Relaxed structures from a DFT study of interstitial O near the interface of amorphous Al2O3 on amorphous InGaZnO4

They can include metastable forms and reference structures, such as a clean host or a free molecule. Learned potentials proposed many of the starting structures, and made any amorphous part.

A periodic cell (Al52Ga20In20O159Zn20, charge -1, net moment 1 μB), relaxed in HSE06:
271
Lattice="11 0 0 0 11 0 0 0 25.6374" pbc="T T T"
O 7.589 9.472 0.245
Ga 8.305 3.75 0.314
O 0.27 9.917 0.254
In 2.591 3.953 0.493
Zn 6.886 0.226 0.644
Zn 3.567 0.539 0.674
O 5.713 7.205 0.656
Ga 5.696 5.318 1.081
O 8.995 5.32 1.086
In 3.59 7.526 1.069
O 1.4 7.71 1.118
In 9.415 9.082 1.082
O 5.853 3.226 1.187
In 10.964 6.136 1.151
O 3.843 5.405 1.286
O 3.072 2.212 1.632
O 9.068 2.678 1.632
Zn 10.975 2.885 1.629
O 3.348 9.793 1.573
O 0.388 0.961 1.752
Zn 1.474 9.64 1.837
O 0.92 4.463 2.185
O 5.756 0.286 2.276
O 9.674 7.52 2.531
Ga 5.813 2.089 2.57
O 8.831 10.538 2.555
O 6.392 5.567 2.868
Zn 8.452 5.779 2.941
Ga 10.397 0.288 3.134
O 4.328 7.703 3.078
Ga 2.865 2.009 3.428
In 4.308 9.878 3.445
Zn 8.845 2.822 3.544
O 0.43 9.707 3.502
O 1.101 6.701 3.698
O 7.16 1.994 3.827
O 4.617 2.649 3.893
Zn 5.015 4.668 3.992
Ga 1.359 4.853 3.963
Ga 10.777 7.95 3.957
O 2.922 0.327 4.097
In 7.455 10.9 4.23
O 9.279 4.523 4.269
Zn 2.922 7.098 4.278
In 6.052 7.345 4.303
O 1.656 2.975 4.366
O 6.067 9.408 4.394
O 10.101 1.436 4.538
O 3.216 5.153 4.55
O 7.913 6.91 5.045
Zn 1.645 10.165 5.028
O 3.001 8.817 5.128
Ga 5.707 2.377 5.532
O 6.174 4.181 5.532
O 8.782 10.072 5.628
Zn 0.11 2.897 5.673
O 10.66 8.072 5.744
O 0.836 4.859 5.859
O 6.647 0.903 6.023
In 8.234 5 5.966
O 5.046 6.817 6.093
In 2.771 3.982 6.335
O 4.125 2.28 6.579
In 9.788 0.496 6.677
Zn 0.291 6.489 6.719
In 8.715 8.211 6.668
O 0.848 10.714 6.721
In 3.889 8.276 6.946
Zn 2.733 0.899 7.128
O 9.731 2.566 7.106
O 1.478 2.503 7.197
O 4.147 10.379 7.291
Zn 5.607 5.379 7.373
O 9.41 6.228 7.363
O 1.774 7.623 7.587
In 6.411 10.818 7.74
O 7.414 4.404 7.794
O 7.028 8.792 7.795
Ga 0.826 9.227 7.845
O 3.948 4.478 7.954
O 8.47 0.394 8.364
O 10.135 8.869 8.467
In 8.036 2.537 8.556
Ga 4.385 2.72 8.558
O 6.037 1.89 8.685
In 0.227 2.997 8.819
Zn 8.515 5.502 9.011
O 4.191 8.318 9.044
O 3.311 1.15 9.139
O 5.872 6.115 9.229
Ga 3.877 10.197 9.175
O 1.943 9.738 9.289
O 10.958 1.073 9.564
Zn 2.194 7.582 9.586
O 9.429 3.798 9.66
In 6.299 8.143 9.651
O 5.677 10.408 9.761
Ga 9.96 7.881 10.049
Zn 1.656 0.474 10.117
O 1.621 3.829 10.09
O 8.292 7.06 10.173
O 4.449 3.49 10.336
Ga 4.655 5.34 10.347
In 9.351 0.126 10.387
O 0.429 6.851 10.377
Zn 6.014 1.176 10.634
O 7.934 1.641 10.67
O 3.171 6.451 10.781
Ga 2.891 3.003 11.249
O 9.782 9.308 11.259
In 1.13 5.259 11.627
In 9.1 3.018 11.713
O 2.204 1.34 11.772
O 5.875 8.454 11.822
O 3.144 9.363 11.804
Ga 4.189 7.654 11.912
O 5.404 5.935 11.98
Zn 7.416 6.376 11.979
O 4.995 1.524 12.235
O 10.978 3.425 12.344
O 8.21 4.712 12.444
O 9.976 0.895 12.519
Zn 3.759 0.075 12.648
O 2.802 4.247 12.573
Ga 0.752 1.282 13.003
Ga 9.755 8.774 13.052
O 8.185 7.81 13.154
Zn 4.287 5.094 13.422
O 0.493 8.131 13.428
Ga 2.174 8.962 13.355
O 3.336 7.34 13.496
O 7.694 2.328 13.562
O 0.405 5.53 13.591
Ga 6.564 8.664 13.599
Ga 5.825 2.289 13.655
O 1.565 10.757 13.814
O 6.938 10.442 13.925
O 5.908 4.076 14.088
Al 7.822 4.174 14.077
Al 0.048 3.894 14.156
O 4.713 10.233 14.169
In 8.696 0.659 14.319
O 0.935 2.38 14.404
O 9.663 9.851 14.525
Al 0.57 6.841 14.678
O 9.411 3.73 14.896
O 7.565 5.654 15.063
O 5.769 7.732 15.138
O 2.907 9.149 15.153
O 5.351 1.601 15.319
Al 3.666 7.513 15.336
O 4.174 5.736 15.393
Al 5.989 10.92 15.439
Al 1.861 10.489 15.595
Al 5.899 5.641 15.748
O 1.982 6.706 15.656
O 10.199 7.206 15.692
O 3.097 3.401 15.847
O 0.709 4.272 16.003
Al 9.885 8.97 16.049
Al 2.472 5.032 16.101
O 7.682 0.347 16.153
Al 1.396 2.497 16.151
Al 8.602 6.541 16.209
O 2.287 0.983 16.332
Al 4.62 2.793 16.449
O 8.247 8.341 16.42
O 0.464 9.712 16.418
O 10.668 1.915 16.694
Al 9.789 3.486 16.707
O 5.783 4.128 16.812
O 5.514 9.806 16.754
Al 6.535 8.304 16.855
O 8.939 5.107 17.243
O 8.092 2.778 17.296
O 6.734 6.462 17.287
O 3.954 7.69 17.289
Al 7.89 1.096 17.723
Al 7.311 4.284 17.661
O 2.767 10.188 17.797
O 4.345 1.935 17.941
O 2.508 5.238 17.866
Al 4.225 9.332 17.856
O 1.637 2.623 18.117
Al 1.026 9.614 18.118
Al 2.67 1.065 18.176
Al 2.751 6.895 18.347
Al 10.9 1.801 18.572
O 10.361 3.557 18.556
O 1.396 7.962 18.569
O 10.242 9.116 18.625
O 6.504 0.525 18.68
O 9.312 0.797 18.736
Al 1.167 4.313 18.69
O 6.697 8.526 18.681
O 0.887 0.235 18.863
O 0.148 5.779 18.95
Al 7.2 6.824 19.104
Al 9.482 5.077 19.209
O 7.45 4.777 19.342
O 8.946 6.862 19.282
Al 10.715 7.47 19.291
Al 5.151 1.52 19.486
O 4.566 9.369 19.662
Al 9.497 10.326 19.667
Al 6.395 9.988 19.791
O 3.381 0.922 19.917
O 3.478 6.757 19.958
O 5.967 6.427 20.341
O 1.897 4.274 20.386
O 0.456 1.946 20.457
O 5.998 2.833 20.467
O 8.009 10.136 20.508
Al 0.96 0.24 20.734
Al 4.859 7.795 20.746
Al 6.171 4.662 20.789
O 5.604 0.377 20.913
O 2.06 9.793 20.877
Al 3.755 10.493 20.95
O 9.753 4.763 20.956
O 0.101 7.512 21.028
Al 2.962 5.509 21.082
O 10.43 10.423 21.118
Al 1.304 3.017 21.488
O 6.203 8.798 21.494
O 4.392 4.607 21.66
Al 6.613 1.696 21.816
Al 0.056 5.809 21.809
Al 1.661 8.202 21.786
O 3.615 8.26 22.013
Al 7.606 9.63 22.14
O 1.823 6.311 22.166
O 8.273 2.369 22.257
O 7.194 4.879 22.317
Al 8.883 4.22 22.402
O 2.695 2.479 22.527
O 0.998 0.499 22.557
O 0.423 3.988 22.641
O 3.868 10.951 22.761
Al 4.157 3.383 22.917
Al 10.611 10.265 22.889
O 7.028 0.128 23.023
O 9.065 9.09 23.009
O 5.621 2.411 23.132
O 9.804 5.957 23.111
Al 2.472 0.87 23.319
O 0.768 8.882 23.293
O 5.049 6.484 23.628
Al 4.16 7.946 23.637
Al 6.588 5.776 23.725
Al 5.368 10.859 23.707
Al 9.293 7.479 23.774
Al 8.691 1.724 23.869
O 9.99 0.541 24.2
O 9.312 3.552 24.216
O 7.598 7.174 24.207
Al 0.098 3.931 24.333
O 5.379 9.159 24.254
O 4.075 3.494 24.686
O 2.841 8.07 24.768
O 2.145 0.541 24.978
Al 5.721 2.661 25.026
Al 1.051 8.409 25.02
O 6.696 4.624 25.115
O 5.195 0.828 25.199
O 7.503 1.968 25.184
O 1.01 5.125 25.225
O 10.275 7.676 25.243
Al 6.566 8.231 25.195
O 0.568 2.571 25.347
Al 0.438 0.746 25.511

A periodic cell (Al52Ga20In20O159Zn20, charge -2), relaxed in HSE06:
271
Lattice="11 0 0 0 11 0 0 0 25.6374" pbc="T T T"
O 7.582 9.457 0.248
O 0.271 9.895 0.24
Ga 8.305 3.751 0.346
In 2.584 3.942 0.512
Zn 6.878 0.211 0.685
Zn 3.575 0.553 0.738
O 5.722 7.152 0.659
Ga 5.683 5.269 1.13
O 8.966 5.329 1.121
In 3.587 7.509 1.071
O 1.391 7.7 1.113
In 9.42 9.07 1.076
O 5.86 3.202 1.227
In 10.951 6.124 1.17
O 3.832 5.393 1.274
O 9.134 2.675 1.597
Zn 0.037 2.854 1.639
O 3.364 9.767 1.562
O 0.393 0.929 1.741
O 3.04 2.219 1.664
Zn 1.493 9.648 1.831
O 0.935 4.458 2.168
O 5.722 0.298 2.277
O 9.681 7.515 2.522
O 8.86 10.516 2.531
Ga 5.861 2.089 2.66
O 6.383 5.507 2.909
Zn 8.461 5.793 3.004
Ga 10.411 0.275 3.141
O 4.319 7.666 3.054
Ga 2.902 2.029 3.483
Zn 8.912 2.824 3.518
O 0.446 9.702 3.485
In 4.316 9.861 3.453
O 1.101 6.688 3.652
O 7.302 1.925 3.758
O 4.643 2.627 3.944
Ga 1.378 4.85 3.946
Ga 10.801 7.952 3.928
O 2.891 0.307 4.045
Zn 5.047 4.582 4.098
Zn 2.923 7.077 4.241
O 6.132 9.299 4.222
In 7.444 10.859 4.172
O 9.344 4.504 4.284
In 6.045 7.271 4.28
O 1.629 2.99 4.359
O 10.15 1.423 4.541
O 3.229 5.152 4.553
O 7.935 6.855 5.005
Zn 1.645 10.172 5.04
O 2.987 8.803 5.064
Zn 0.04 2.988 5.641
O 6.219 4.086 5.599
O 10.676 8.13 5.703
O 8.733 10.138 5.676
O 6.284 0.652 5.776
Ga 5.625 2.337 5.847
O 0.833 4.936 5.839
In 8.281 4.962 5.99
O 5.054 6.83 6.106
In 2.701 4.065 6.379
O 3.887 2.325 6.523
In 8.738 8.234 6.633
In 9.772 0.584 6.69
Zn 0.319 6.571 6.716
O 0.815 10.757 6.727
In 3.866 8.312 6.899
O 9.586 2.691 7.012
Zn 2.578 0.961 7.092
O 1.329 2.586 7.2
O 3.919 10.417 7.193
O 9.455 6.284 7.317
Zn 5.62 5.438 7.431
O 1.79 7.683 7.592
O 7.026 8.823 7.736
In 6.497 10.879 7.653
O 7.428 4.602 7.848
Ga 0.838 9.279 7.878
O 6.033 2.116 7.978
O 3.948 4.519 7.951
O 8.429 0.523 8.342
Ga 4.369 2.748 8.528
In 7.988 2.684 8.548
O 10.151 8.882 8.45
In 0.185 3.114 8.834
Zn 8.584 5.679 9.009
O 4.186 8.406 8.99
O 3.243 1.261 9.104
Ga 3.829 10.306 9.054
O 5.878 6.176 9.3
O 1.938 9.812 9.331
O 10.829 1.203 9.608
O 9.475 3.987 9.627
Zn 2.301 7.623 9.601
In 6.298 8.22 9.576
O 5.596 10.609 9.575
Zn 1.538 0.56 10.032
O 1.66 3.883 10.059
Ga 10.071 7.994 10.107
O 8.388 7.184 10.214
O 4.536 3.472 10.311
Ga 4.734 5.332 10.428
O 0.53 6.903 10.381
In 9.273 0.232 10.56
O 7.849 1.994 10.565
O 3.248 6.471 10.826
Zn 6.304 0.802 10.982
Ga 2.921 3.022 11.149
O 10.277 9.447 11.259
O 7.636 10.467 11.492
In 9.092 3.221 11.647
In 1.223 5.331 11.63
O 2.201 1.366 11.699
O 5.942 8.354 11.655
O 3.312 9.342 11.941
Ga 4.31 7.545 12.047
O 5.425 5.885 12.107
Zn 7.464 6.52 12.052
O 5.026 1.388 12.334
O 10.934 3.659 12.302
Zn 3.65 0.125 12.499
O 2.84 4.198 12.53
O 8.115 4.779 12.534
O 10.09 1.028 12.634
Ga 7.04 9.362 12.812
Ga 0.867 1.252 13.014
O 8.35 8.056 13.046
Ga 9.952 9.015 13.018
Ga 2.316 8.933 13.447
Zn 4.342 4.881 13.484
O 3.361 7.305 13.584
O 0.583 8.257 13.581
O 7.767 2.227 13.727
O 0.579 5.593 13.668
Ga 5.92 2.005 13.79
O 1.76 10.802 13.858
O 5.862 3.822 14.117
Al 0.037 3.978 14.101
Al 7.705 4.114 14.115
O 6.246 10.366 14.064
O 0.912 2.444 14.357
O 9.575 10.023 14.53
In 9.249 1.124 14.756
Al 0.603 6.912 14.751
O 9.407 3.771 14.874
O 7.444 5.571 15.157
O 3.059 9.159 15.212
O 4.066 5.589 15.402
Al 3.705 7.45 15.435
O 5.319 1.463 15.487
O 5.581 7.496 15.542
O 10.127 7.221 15.628
Al 1.931 10.407 15.688
Al 6.183 10.91 15.697
O 1.96 6.731 15.8
O 3.03 3.34 15.896
Al 5.779 5.716 15.904
Al 9.785 8.988 15.96
Al 1.363 2.488 16.115
O 0.646 4.24 16.067
Al 2.439 5.007 16.131
O 7.83 0.335 16.238
Al 8.558 6.524 16.191
O 2.188 0.963 16.358
O 8.181 8.312 16.427
O 0.418 9.657 16.398
O 10.496 1.87 16.5
Al 4.583 2.778 16.492
Al 9.798 3.57 16.701
O 5.493 9.776 16.849
O 5.7 4.134 16.898
Al 6.479 8.227 16.926
O 8.053 2.838 17.272
O 8.984 5.143 17.265
O 3.874 7.639 17.42
O 6.803 6.345 17.453
Al 7.282 4.376 17.665
Al 7.886 1.173 17.792
O 2.686 10.149 17.756
O 2.47 5.178 17.908
Al 4.149 9.288 17.882
O 4.253 1.927 17.993
O 1.511 2.561 18.101
Al 0.929 9.568 18.121
Al 2.602 1.032 18.189
Al 2.661 6.844 18.403
O 10.321 3.507 18.543
O 1.322 7.934 18.615
O 6.481 0.55 18.681
Al 10.868 1.783 18.679
Al 1.132 4.276 18.717
O 6.693 8.488 18.736
O 10.187 9.1 18.686
O 9.297 0.832 18.799
O 0.834 0.198 18.876
O 0.122 5.734 19.012
Al 7.209 6.807 19.198
Al 9.446 5.035 19.264
O 7.488 4.705 19.401
O 8.938 6.828 19.408
Al 10.674 7.441 19.355
Al 5.098 1.5 19.511
O 4.527 9.342 19.671
Al 9.466 10.329 19.708
Al 6.358 9.966 19.803
O 3.303 0.869 19.94
O 3.43 6.715 19.999
O 1.894 4.209 20.399
O 5.937 6.37 20.369
O 0.444 1.914 20.489
O 5.969 2.788 20.496
O 7.968 10.162 20.53
Al 0.962 0.197 20.759
Al 6.164 4.609 20.815
Al 4.83 7.75 20.752
O 5.551 0.341 20.905
O 2.034 9.741 20.892
O 9.763 4.681 20.993
Al 3.729 10.445 20.979
Al 2.947 5.452 21.112
O 0.086 7.471 21.08
O 10.409 10.418 21.148
Al 1.309 2.973 21.527
O 6.191 8.757 21.477
O 4.378 4.559 21.68
Al 6.59 1.645 21.846
Al 0.05 5.759 21.845
Al 1.65 8.159 21.815
O 3.608 8.243 22.027
O 1.817 6.267 22.193
Al 7.576 9.599 22.153
O 8.253 2.328 22.285
O 7.18 4.845 22.34
Al 8.858 4.183 22.431
O 2.702 2.439 22.55
O 1.005 0.471 22.575
O 0.45 3.966 22.668
O 3.857 10.91 22.783
Al 10.598 10.242 22.915
O 6.976 0.084 23.019
Al 4.157 3.35 22.952
O 9.044 9.062 23.009
O 9.78 5.92 23.122
O 5.616 2.381 23.157
O 0.758 8.859 23.305
Al 2.475 0.838 23.353
O 5.032 6.44 23.613
Al 4.156 7.907 23.647
Al 6.572 5.742 23.752
Al 9.278 7.45 23.779
Al 5.344 10.82 23.751
Al 8.699 1.719 23.905
O 9.985 0.519 24.207
O 9.311 3.529 24.225
O 7.582 7.147 24.21
O 5.373 9.114 24.27
Al 0.098 3.909 24.353
O 4.075 3.468 24.713
O 2.832 8.034 24.764
O 2.159 0.512 25.008
Al 1.045 8.383 25.032
Al 5.724 2.637 25.065
O 6.693 4.583 25.129
O 5.184 0.807 25.219
O 7.501 1.937 25.207
O 0.991 5.115 25.233
O 10.262 7.654 25.239
Al 6.567 8.202 25.222
O 0.586 2.541 25.334
Al 0.447 0.721 25.522

A periodic cell (Al52Ga20In20O159Zn20, charge -2), relaxed in HSE06:
271
Lattice="11 0 0 0 11 0 0 0 25.6374" pbc="T T T"
O 0.249 9.901 0.236
Ga 8.277 3.764 0.3
O 7.563 9.469 0.255
In 2.567 3.944 0.505
Zn 6.822 0.218 0.615
O 5.686 7.177 0.626
Zn 3.602 0.53 0.719
O 8.963 5.342 1.05
Ga 5.666 5.296 1.09
In 3.569 7.527 1.074
O 1.376 7.699 1.111
In 9.399 9.083 1.095
O 5.839 3.23 1.177
In 10.948 6.121 1.168
O 3.813 5.407 1.285
O 3.04 2.217 1.633
O 9.055 2.687 1.576
Zn 10.963 2.855 1.636
O 3.335 9.742 1.557
O 0.385 0.936 1.718
Zn 1.468 9.649 1.819
O 5.541 0.334 2.113
O 0.891 4.439 2.197
O 9.689 7.508 2.514
Ga 5.803 2.077 2.562
O 8.853 10.48 2.622
O 6.376 5.57 2.861
Zn 8.428 5.796 2.91
Ga 10.417 0.288 3.128
O 4.362 7.715 3.073
Ga 2.879 2.008 3.435
In 4.354 9.9 3.414
Zn 8.821 2.834 3.499
O 0.457 9.707 3.493
O 1.12 6.678 3.671
O 7.173 1.905 3.757
O 4.626 2.657 3.886
Ga 10.81 7.941 3.926
Zn 5.021 4.686 4.037
Ga 1.338 4.822 3.982
O 2.931 0.311 4.068
O 9.228 4.548 4.219
Zn 2.94 7.085 4.255
In 6.087 7.393 4.278
O 6.175 9.465 4.289
O 10.09 1.537 4.388
O 1.674 2.957 4.386
In 7.631 10.932 4.42
O 3.209 5.152 4.564
O 7.952 6.97 4.995
Zn 1.665 10.145 5.027
O 3.041 8.805 5.101
Ga 5.671 2.365 5.546
O 6.204 4.144 5.519
Zn 0.071 2.725 5.666
O 10.711 8.089 5.704
O 0.797 4.825 5.85
In 8.222 5.051 5.923
O 8.933 10.209 5.867
O 6.609 0.899 6.031
O 5.115 6.796 6.072
In 2.741 3.966 6.346
O 4.091 2.272 6.558
Zn 0.311 6.487 6.669
In 8.761 8.255 6.65
O 0.98 10.682 6.776
In 3.964 8.277 6.897
Zn 2.73 0.891 7.105
O 1.439 2.491 7.176
O 9.714 2.458 7.171
In 9.922 0.34 7.313
O 9.421 6.295 7.289
O 4.152 10.373 7.266
Zn 5.612 5.375 7.422
O 1.834 7.559 7.556
O 6.999 8.807 7.71
O 7.441 4.503 7.776
Ga 0.951 9.159 7.85
In 6.401 10.868 7.792
O 3.959 4.453 7.946
O 10.213 8.945 8.412
O 8.325 0.401 8.625
In 8.015 2.627 8.557
Ga 4.384 2.692 8.589
O 6.038 1.902 8.657
In 0.234 3.045 8.8
Zn 8.562 5.664 8.96
O 4.184 8.279 8.978
O 3.247 1.164 9.088
Ga 3.842 10.2 9.141
O 5.905 6.089 9.309
O 10.838 1.027 9.418
O 1.982 9.706 9.352
O 9.533 4.033 9.555
Zn 2.305 7.511 9.556
In 6.302 8.162 9.562
O 5.577 10.395 9.755
Zn 1.559 0.475 10.053
O 1.633 3.864 10.06
O 8.387 7.208 10.149
Ga 10.068 8.03 10.083
O 4.448 3.464 10.36
Ga 4.708 5.293 10.437
O 0.508 6.912 10.355
O 7.978 2.093 10.635
In 9.274 0.314 10.733
Zn 6.302 0.998 10.767
O 3.222 6.437 10.85
Ga 2.857 2.975 11.205
O 10.242 9.462 11.26
In 9.122 3.445 11.576
In 1.234 5.352 11.627
O 2.129 1.346 11.662
O 6.013 8.264 11.689
O 7.574 10.66 11.66
O 3.441 9.34 11.988
O 5.377 5.854 12.116
Zn 7.407 6.581 12.056
Ga 4.312 7.504 12.075
O 5.091 1.433 12.296
O 10.938 3.716 12.302
O 2.79 4.178 12.567
O 8.104 4.882 12.557
O 10.147 1.005 12.663
Zn 4.508 10.703 12.693
Ga 7.095 9.362 12.798
Ga 0.943 1.2 13.045
O 8.387 8.077 13.046
Ga 9.996 9.033 13.036
Ga 2.325 9.002 13.447
Zn 4.275 4.889 13.502
O 0.605 8.242 13.548
O 3.329 7.318 13.599
Ga 5.928 2.131 13.742
O 0.626 5.601 13.689
O 7.771 2.293 13.771
O 1.603 10.721 13.937
O 6.01 10.235 14.012
O 5.865 3.914 14.127
Al 0.06 3.993 14.098
Al 7.734 4.161 14.127
O 0.908 2.448 14.35
O 9.541 10.024 14.54
In 9.27 1.145 14.717
Al 0.615 6.931 14.753
O 9.429 3.831 14.868
O 7.45 5.598 15.17
O 3.078 9.186 15.222
O 5.282 1.481 15.403
O 4.042 5.601 15.411
Al 3.692 7.462 15.439
O 5.571 7.495 15.528
O 10.124 7.233 15.616
Al 6.108 10.917 15.644
Al 1.897 10.395 15.711
O 1.948 6.755 15.836
O 3.017 3.349 15.887
Al 5.769 5.709 15.88
Al 9.77 8.991 15.964
Al 1.355 2.491 16.105
O 0.646 4.244 16.085
Al 2.423 5.016 16.138
O 7.76 0.346 16.156
Al 8.564 6.534 16.197
O 2.173 0.963 16.354
O 8.17 8.315 16.434
O 0.394 9.643 16.421
O 10.477 1.878 16.477
Al 4.569 2.778 16.464
Al 9.792 3.584 16.689
O 5.473 9.786 16.829
O 5.69 4.127 16.881
Al 6.458 8.225 16.917
O 8.041 2.842 17.242
O 8.974 5.151 17.27
O 3.872 7.647 17.419
O 6.779 6.346 17.453
Al 7.86 1.166 17.731
Al 7.268 4.379 17.653
O 2.66 10.149 17.757
O 2.464 5.178 17.915
Al 4.132 9.3 17.868
O 4.247 1.913 17.956
O 1.494 2.561 18.095
Al 0.909 9.565 18.139
Al 2.586 1.038 18.175
Al 2.649 6.851 18.389
O 10.302 3.507 18.534
O 1.309 7.933 18.625
O 6.469 0.552 18.653
O 9.272 0.821 18.747
Al 10.845 1.784 18.663
Al 1.112 4.279 18.703
O 6.672 8.497 18.724
O 10.17 9.096 18.695
O 0.807 0.202 18.874
O 0.101 5.736 18.998
Al 7.19 6.816 19.186
Al 9.427 5.037 19.255
O 7.473 4.704 19.391
O 8.918 6.831 19.406
Al 10.655 7.439 19.355
Al 5.088 1.506 19.482
O 4.509 9.354 19.657
Al 9.445 10.338 19.691
Al 6.341 9.978 19.784
O 3.291 0.88 19.917
O 3.417 6.729 19.99
O 1.869 4.218 20.389
O 5.922 6.381 20.359
O 0.415 1.922 20.481
O 5.949 2.8 20.463
O 7.949 10.167 20.51
Al 4.812 7.76 20.743
Al 0.93 0.208 20.754
Al 6.146 4.618 20.791
O 5.541 0.355 20.884
O 2.004 9.752 20.874
O 9.753 4.687 20.986
Al 3.699 10.453 20.951
Al 2.926 5.463 21.093
O 0.065 7.474 21.079
O 10.377 10.436 21.142
Al 1.285 2.982 21.515
O 6.17 8.77 21.47
O 4.358 4.569 21.654
Al 6.574 1.663 21.812
Al 0.036 5.765 21.843
Al 1.631 8.166 21.804
O 3.584 8.26 22.014
Al 7.565 9.606 22.132
O 1.804 6.276 22.184
O 8.237 2.337 22.255
O 7.165 4.857 22.316
Al 8.838 4.187 22.412
O 2.681 2.444 22.532
O 0.985 0.475 22.569
O 0.442 3.978 22.665
O 3.832 10.916 22.746
Al 4.13 3.366 22.924
Al 10.576 10.248 22.907
O 6.969 0.097 22.993
O 9.027 9.069 23
O 5.6 2.414 23.116
O 9.766 5.926 23.122
Al 2.458 0.844 23.34
O 0.738 8.866 23.297
O 5.014 6.457 23.583
Al 4.131 7.919 23.635
Al 6.556 5.765 23.716
Al 5.325 10.825 23.692
Al 9.266 7.459 23.776
Al 8.675 1.716 23.875
O 9.964 0.523 24.195
O 9.292 3.529 24.199
O 7.563 7.166 24.192
O 5.354 9.132 24.249
Al 0.077 3.917 24.346
O 4.052 3.494 24.685
O 2.811 8.041 24.757
O 2.153 0.519 24.998
Al 5.7 2.655 25.012
Al 1.023 8.388 25.024
O 5.154 0.83 25.137
O 6.674 4.61 25.095
O 7.469 1.946 25.167
O 0.982 5.113 25.237
O 10.244 7.667 25.239
Al 6.55 8.223 25.199
O 0.556 2.55 25.332
Al 0.439 0.729 25.508
